Relaxed structures: F-43m GaN(110) on P63/mmc BaAgSb(10-10)

6 cells of GaN(110) on 2 of BaAgSb(10-10), with [001] along [0001]; the film is strained by +2.4% and +1.6% in the plane and −1.0% along its normal. The learned potential PET-MAD placed the film on the substrate, for up to three pairs of terminations. DFT then relaxed up to 6 Å on each side of the interface, with the rest of the substrate held and the rest of the film rigid, and the same atoms of each slab alone.

The interface (24 Ag, 24 Ba, 72 Ga, 72 N and 24 Sb atoms), relaxed in r2SCAN+rVV10:
216
Lattice="0 9.2083 0 -9.6881 0 0 0 0 57.6" pbc="T T F"
Ag -7.264 6.901 6.612
Ag -2.42 6.901 6.612
Sb -9.686 6.899 7.674
Sb -4.842 6.899 7.674
Ba -7.265 4.609 9.163
Ba -2.421 4.609 9.163
Ba -7.262 9.203 9.161
Ba -2.418 9.203 9.161
Sb -9.685 2.301 10.413
Sb -4.841 2.301 10.413
Ag -4.843 6.907 10.476
Ag 0.001 6.907 10.476
Ag -7.261 2.301 11.897
Ag -2.417 2.301 11.897
Sb -7.266 6.906 11.876
Sb -2.422 6.906 11.876
Ba -4.844 0 13.28
Ba 0 0 13.28
Ba -4.844 4.604 13.28
Ba 0 4.604 13.28
Sb -7.266 2.302 14.679
Sb -2.422 2.302 14.679
Ag -7.266 6.906 14.679
Ag -2.422 6.906 14.679
Ag -4.844 2.302 16.077
Ag 0 2.302 16.077
Sb -4.844 6.906 16.077
Sb 0 6.906 16.077
Ba -7.266 0 17.475
Ba -2.422 0 17.475
Ba -7.266 4.604 17.475
Ba -2.422 4.604 17.475
Sb -4.844 2.302 18.874
Sb 0 2.302 18.874
Ag -4.844 6.906 18.874
Ag 0 6.906 18.874
Ag -7.266 2.302 20.272
Ag -2.422 2.302 20.272
Sb -7.266 6.906 20.272
Sb -2.422 6.906 20.272
Ba -4.844 0 21.67
Ba 0 0 21.67
Ba -4.844 4.604 21.67
Ba 0 4.604 21.67
Sb -7.266 2.302 23.069
Sb -2.422 2.302 23.069
Ag -7.266 6.906 23.069
Ag -2.422 6.906 23.069
Ag -4.844 2.302 24.467
Ag 0 2.302 24.467
Sb -4.844 6.906 24.467
Sb 0 6.906 24.467
Ba -7.266 0 25.866
Ba -2.422 0 25.866
Ba -7.266 4.604 25.866
Ba -2.422 4.604 25.866
Sb -9.669 2.351 27.254
Sb -4.861 2.35 27.255
Ag -9.684 6.731 27.291
Ag -4.846 6.731 27.291
Ag -2.42 2.547 28.51
Ag -7.265 2.558 28.636
Sb -7.264 6.748 28.772
Sb -2.421 6.786 28.77
Ba -9.66 9.131 29.695
Ba -4.867 9.133 29.698
Ba -4.788 4.718 30.596
Ba -0.046 4.716 30.592
Sb -2.414 2.167 31.202
Sb -7.26 2.244 31.355
Ag -4.812 1.585 32.35
Ag -0.017 1.585 32.346
Ga -2.395 3.552 33.566
N -4.046 4.576 33.618
N -0.742 4.574 33.614
N -4.056 9.082 33.737
N -0.735 9.081 33.737
Ga -8.788 3.589 33.782
Ga -5.686 3.594 33.795
N -7.237 4.651 33.773
N -7.237 9.061 33.796
Ga -2.396 8.226 33.917
Ga -8.823 8.157 34.04
Ga -5.653 8.155 34.044
N -2.393 2.273 35.196
Ga -4.003 5.683 35.194
Ga -0.784 5.682 35.191
N -2.393 6.838 35.243
Ga -7.238 1.141 35.262
Ga -4 1.168 35.272
Ga -0.786 1.169 35.272
N -8.846 2.257 35.272
N -5.628 2.256 35.275
Ga -7.238 5.724 35.313
N -8.87 6.811 35.358
N -5.605 6.81 35.361
Ga -2.393 3.42 36.809
N -4.002 4.552 36.831
N -0.784 4.552 36.83
Ga -8.853 3.428 36.861
Ga -5.621 3.429 36.864
N -7.237 4.547 36.896
Ga -8.858 8.035 36.911
Ga -5.616 8.036 36.913
Ga -2.393 8.019 36.861
N -7.237 9.167 36.876
N -3.999 9.172 36.853
N -0.786 9.173 36.852
Ga -7.237 1.129 38.431
Ga -4 1.128 38.427
Ga -0.785 1.128 38.426
N -8.856 2.254 38.428
N -5.617 2.254 38.429
N -2.393 2.264 38.41
Ga -7.237 5.72 38.437
Ga -4.003 5.708 38.407
Ga -0.782 5.707 38.406
N -8.857 6.849 38.444
N -5.617 6.849 38.444
N -2.393 6.854 38.418
Ga -8.851 3.421 39.995
Ga -5.622 3.421 39.995
Ga -2.393 3.421 39.995
N -7.237 4.558 39.995
N -4.007 4.558 39.995
N -0.778 4.558 39.995
Ga -8.851 8.025 39.995
Ga -5.622 8.025 39.995
Ga -2.393 8.025 39.995
N -7.237 9.162 39.995
N -4.007 9.162 39.995
N -0.778 9.162 39.995
Ga -7.237 1.119 41.57
Ga -4.007 1.119 41.57
Ga -0.778 1.119 41.57
N -8.851 2.256 41.57
N -5.622 2.256 41.57
N -2.393 2.256 41.57
Ga -7.237 5.723 41.57
Ga -4.007 5.723 41.57
Ga -0.778 5.723 41.57
N -8.851 6.86 41.57
N -5.622 6.86 41.57
N -2.393 6.86 41.57
Ga -8.851 3.421 43.144
Ga -5.622 3.421 43.144
Ga -2.393 3.421 43.144
N -7.237 4.558 43.144
N -4.007 4.558 43.144
N -0.778 4.558 43.144
Ga -8.851 8.025 43.144
Ga -5.622 8.025 43.144
Ga -2.393 8.025 43.144
N -7.237 9.162 43.144
N -4.007 9.162 43.144
N -0.778 9.162 43.144
Ga -7.237 1.119 44.718
Ga -4.007 1.119 44.718
Ga -0.778 1.119 44.718
N -8.851 2.256 44.718
N -5.622 2.256 44.718
N -2.393 2.256 44.718
Ga -7.237 5.723 44.718
Ga -4.007 5.723 44.718
Ga -0.778 5.723 44.718
N -8.851 6.86 44.718
N -5.622 6.86 44.718
N -2.393 6.86 44.718
Ga -8.851 3.421 46.293
Ga -5.622 3.421 46.293
Ga -2.393 3.421 46.293
N -7.237 4.558 46.293
N -4.007 4.558 46.293
N -0.778 4.558 46.293
Ga -8.851 8.025 46.293
Ga -5.622 8.025 46.293
Ga -2.393 8.025 46.293
N -7.237 9.162 46.293
N -4.007 9.162 46.293
N -0.778 9.162 46.293
Ga -7.236 1.129 47.839
Ga -4.006 1.129 47.839
Ga -0.777 1.129 47.839
Ga -7.236 5.734 47.839
Ga -4.006 5.734 47.839
Ga -0.777 5.734 47.839
N -8.851 2.265 47.866
N -5.621 2.265 47.866
N -2.392 2.265 47.866
N -8.851 6.869 47.866
N -5.621 6.869 47.866
N -2.392 6.869 47.866
N -7.234 4.548 49.444
N -4.005 4.548 49.444
N -0.776 4.548 49.444
N -7.234 9.152 49.444
N -4.005 9.152 49.444
N -0.776 9.152 49.444
Ga -8.85 3.441 49.481
Ga -5.62 3.441 49.481
Ga -2.391 3.441 49.481
Ga -8.85 8.046 49.481
Ga -5.62 8.046 49.481
Ga -2.391 8.046 49.481
Ga -7.235 1.347 50.771
Ga -4.005 1.347 50.771
Ga -0.776 1.347 50.771
Ga -7.235 5.951 50.771
Ga -4.005 5.951 50.771
Ga -0.776 5.951 50.771
N -8.849 2.224 50.988
N -5.62 2.224 50.988
N -2.39 2.224 50.988
N -8.849 6.828 50.988
N -5.62 6.828 50.988
N -2.39 6.828 50.988

The strained slab of F-43m GaN(110) alone (72 Ga and 72 N atoms), relaxed in r2SCAN+rVV10:
144
Lattice="0 9.2083 0 -9.6881 0 0 0 0 30.72" pbc="T T F"
N -7.235 4.532 6.728
N -4.005 4.532 6.728
N -0.776 4.532 6.728
N -7.234 9.136 6.728
N -4.005 9.136 6.728
N -0.776 9.136 6.728
Ga -8.849 3.654 6.943
Ga -5.62 3.654 6.943
Ga -2.391 3.654 6.943
Ga -8.849 8.258 6.943
Ga -5.62 8.258 6.943
Ga -2.39 8.258 6.943
Ga -7.235 1.142 8.238
Ga -4.006 1.142 8.238
Ga -0.776 1.142 8.238
Ga -7.235 5.746 8.238
Ga -4.006 5.746 8.238
Ga -0.776 5.746 8.238
N -8.85 2.247 8.274
N -5.62 2.247 8.274
N -2.391 2.247 8.274
N -8.85 6.851 8.274
N -5.62 6.851 8.275
N -2.391 6.851 8.275
Ga -8.85 3.434 9.876
Ga -5.621 3.434 9.876
Ga -2.391 3.434 9.877
N -7.236 4.569 9.857
N -4.006 4.569 9.857
N -0.777 4.57 9.857
Ga -8.85 8.038 9.876
Ga -5.621 8.039 9.877
Ga -2.391 8.039 9.877
N -7.236 9.173 9.857
N -4.006 9.174 9.857
N -0.777 9.174 9.857
Ga -7.236 1.125 11.422
Ga -4.007 1.125 11.422
Ga -0.777 1.124 11.422
N -8.851 2.259 11.43
N -5.621 2.259 11.43
N -2.392 2.259 11.43
Ga -7.236 5.729 11.422
Ga -4.007 5.729 11.422
Ga -0.777 5.729 11.422
N -8.851 6.863 11.43
N -5.622 6.863 11.43
N -2.392 6.863 11.43
Ga -8.852 3.429 12.996
Ga -5.622 3.429 12.996
Ga -2.393 3.429 12.996
N -7.237 4.566 12.996
N -4.007 4.566 12.996
N -0.778 4.566 12.996
Ga -8.852 8.033 12.996
Ga -5.622 8.033 12.996
Ga -2.393 8.033 12.996
N -7.237 9.17 12.996
N -4.007 9.17 12.996
N -0.778 9.17 12.996
Ga -7.237 1.127 14.571
Ga -4.008 1.127 14.571
Ga -0.778 1.127 14.571
N -8.851 2.264 14.571
N -5.622 2.264 14.571
N -2.393 2.264 14.571
Ga -7.237 5.731 14.571
Ga -4.008 5.731 14.571
Ga -0.778 5.731 14.571
N -8.851 6.868 14.571
N -5.622 6.868 14.571
N -2.393 6.868 14.571
Ga -8.852 3.429 16.145
Ga -5.622 3.429 16.145
Ga -2.393 3.429 16.145
N -7.237 4.566 16.145
N -4.007 4.566 16.145
N -0.778 4.566 16.145
Ga -8.852 8.033 16.145
Ga -5.622 8.033 16.145
Ga -2.393 8.033 16.145
N -7.237 9.17 16.145
N -4.007 9.17 16.145
N -0.778 9.17 16.145
Ga -7.237 1.127 17.719
Ga -4.008 1.127 17.719
Ga -0.778 1.127 17.719
N -8.851 2.264 17.719
N -5.622 2.264 17.719
N -2.393 2.264 17.719
Ga -7.237 5.731 17.719
Ga -4.008 5.731 17.719
Ga -0.778 5.731 17.719
N -8.851 6.868 17.719
N -5.622 6.868 17.719
N -2.393 6.868 17.719
Ga -8.852 3.429 19.294
Ga -5.622 3.429 19.294
Ga -2.393 3.429 19.294
N -7.237 4.566 19.294
N -4.007 4.566 19.294
N -0.778 4.566 19.294
Ga -8.852 8.033 19.294
Ga -5.622 8.033 19.294
Ga -2.393 8.033 19.294
N -7.237 9.17 19.294
N -4.007 9.17 19.294
N -0.778 9.17 19.294
Ga -7.236 1.137 20.84
Ga -4.006 1.137 20.84
Ga -0.777 1.137 20.84
Ga -7.236 5.742 20.84
Ga -4.006 5.742 20.84
Ga -0.777 5.742 20.84
N -8.851 2.273 20.867
N -5.622 2.273 20.867
N -2.392 2.273 20.867
N -8.851 6.878 20.867
N -5.622 6.878 20.867
N -2.392 6.878 20.867
N -7.235 4.556 22.445
N -4.005 4.556 22.445
N -0.776 4.556 22.445
N -7.235 9.16 22.445
N -4.005 9.16 22.445
N -0.776 9.16 22.445
Ga -8.85 3.45 22.482
Ga -5.62 3.45 22.482
Ga -2.391 3.45 22.482
Ga -8.85 8.054 22.482
Ga -5.62 8.054 22.482
Ga -2.391 8.054 22.482
Ga -7.235 1.355 23.772
Ga -4.005 1.355 23.772
Ga -0.776 1.355 23.772
Ga -7.235 5.959 23.772
Ga -4.005 5.959 23.772
Ga -0.776 5.959 23.772
N -8.849 2.232 23.989
N -5.62 2.232 23.989
N -2.39 2.232 23.989
N -8.849 6.836 23.989
N -5.62 6.836 23.989
N -2.39 6.836 23.989
